Relaxed structures: Zn0.6875Cd0.3125Se/Zn0.8125Cd0.1875Se on Zn0.75Cd0.25Se(001)

Each layer is strained to the substrate's lattice, and an alloy is one quasirandom cell.

Bulk Zn0.8125Cd0.1875Se, strained in its (001) plane (Zn0.8125Cd0.1875Se), relaxed in r2SCAN+rVV10:
{"group": "C2", "cell": {"a": 11.528, "b": 11.528, "c": 11.385, "beta": 90.0}, "sites": [["Cd", "2a", 0, 0.7547, 0], ["Cd", "4c", 0.0012, 0.4977, 0.2524], ["Se", "4c", 0.1233, 0.1253, 0.3753], ["Se", "4c", 0.124, 0.1241, 0.8724], ["Se", "4c", 0.1245, 0.8757, 0.6273], ["Se", "4c", 0.1309, 0.3687, 0.614], ["Se", "4c", 0.1311, 0.8814, 0.1364], ["Se", "4c", 0.1316, 0.6316, 0.3837], ["Se", "4c", 0.1319, 0.3685, 0.1163], ["Se", "4c", 0.1384, 0.6248, 0.8749], ["Zn", "2a", 0, 0.2453, 0], ["Zn", "2b", 0, 0.246, 0.5], ["Zn", "2b", 0, 0.7549, 0.5], ["Zn", "4c", 0.0003, 0.0022, 0.7473], ["Zn", "4c", 0.2445, 0.9996, 0], ["Zn", "4c", 0.245, 0.0004, 0.5005], ["Zn", "4c", 0.2471, 0.2495, 0.7466], ["Zn", "4c", 0.2472, 0.2504, 0.2524]]}

A superlattice of the two layers (11 Cd, 48 Se and 37 Zn atoms), relaxed in r2SCAN:
96
Lattice="8.1515 0 0 0 8.1515 0 0 0 34.5671" pbc="T T T"
Zn 0.02 0.023 0.777
Cd 4.07 0.028 0.775
Zn 4.059 4.05 0.788
Zn 0.016 4.051 0.785
Se 2.037 4.053 2.207
Se 6.115 4.079 2.184
Se 1.928 0.011 2.274
Se 6.233 8.143 2.254
Zn 2.005 2.042 3.62
Zn 6.152 2.045 3.593
Zn 2.004 6.101 3.596
Zn 6.154 6.103 3.629
Se 4.081 1.945 4.914
Se 4.061 6.214 4.939
Se -0.001 2.05 5.031
Se 0.024 6.098 5.061
Zn 0.022 0.018 6.432
Zn 4.049 0.023 6.424
Zn 0.021 4.056 6.435
Cd 4.037 4.067 6.453
Se 6.109 0.003 7.774
Se 2.036 0.113 7.883
Se 6.226 4.075 7.871
Se 1.908 3.971 7.98
Cd 1.997 6.142 9.45
Zn 1.989 2.029 9.469
Cd 6.149 2.015 9.477
Cd 6.164 6.14 9.463
Se 3.963 2.135 10.931
Se 4.079 6.008 11.036
Se 0.102 2.018 11.063
Se 0.005 6.122 11.166
Zn 0.021 0.018 12.494
Cd 4.065 0.025 12.497
Zn 0.018 4.049 12.489
Zn 4.056 4.047 12.48
Se 2.039 4.077 13.909
Se 6.113 4.05 13.881
Se 6.234 0.012 13.973
Se 1.924 8.14 14
Zn 2.005 2.052 15.304
Zn 6.156 2.051 15.333
Zn 2.002 6.091 15.346
Zn 6.154 6.091 15.303
Se 4.063 1.949 16.624
Se 0.023 2.068 16.749
Se 4.085 6.205 16.65
Se 8.146 6.076 16.778
Zn 0.02 0.013 18.113
Zn 4.048 0.019 18.126
Zn 0.025 4.054 18.192
Cd 4.046 4.065 18.17
Se 6.122 0.104 19.462
Se 6.215 3.961 19.63
Se 2.019 8.148 19.565
Se 1.935 4.078 19.73
Zn 2 1.99 21.044
Zn 6.156 1.979 21.046
Zn 1.99 6.161 21.048
Cd 6.151 6.162 21.036
Se 4.079 1.921 22.373
Se 0.002 2.019 22.503
Se 3.967 6.223 22.473
Se 0.099 6.117 22.601
Zn 0.015 0.017 23.934
Zn 4.057 0.022 23.931
Zn 0.021 4.048 23.941
Cd 4.072 4.044 23.923
Se 2.028 0.016 25.328
Se 6.122 0.001 25.301
Se 6.223 4.074 25.434
Se 1.941 4.072 25.455
Zn 2.007 2.002 26.757
Zn 6.154 1.994 26.755
Zn 2.003 6.162 26.761
Zn 6.152 6.158 26.759
Se 4.071 1.934 28.062
Se 4.076 6.231 28.086
Se 0.016 2.002 28.18
Se 0.003 6.147 28.208
Zn 0.023 4.058 29.53
Zn 0.021 0.017 29.63
Zn 4.05 0.024 29.586
Cd 4.042 4.072 29.575
Se 6.102 0.108 30.954
Se 6.236 3.973 30.988
Se 2.044 0.001 31.054
Se 1.905 4.078 31.09
Zn 2.004 2.041 32.466
Zn 6.153 2.041 32.463
Zn 1.993 6.113 32.465
Cd 6.148 6.121 32.467
Se 4.082 2.147 33.793
Se 0 2.028 33.919
Se 3.964 6.003 33.895
Se 0.103 6.121 34.019
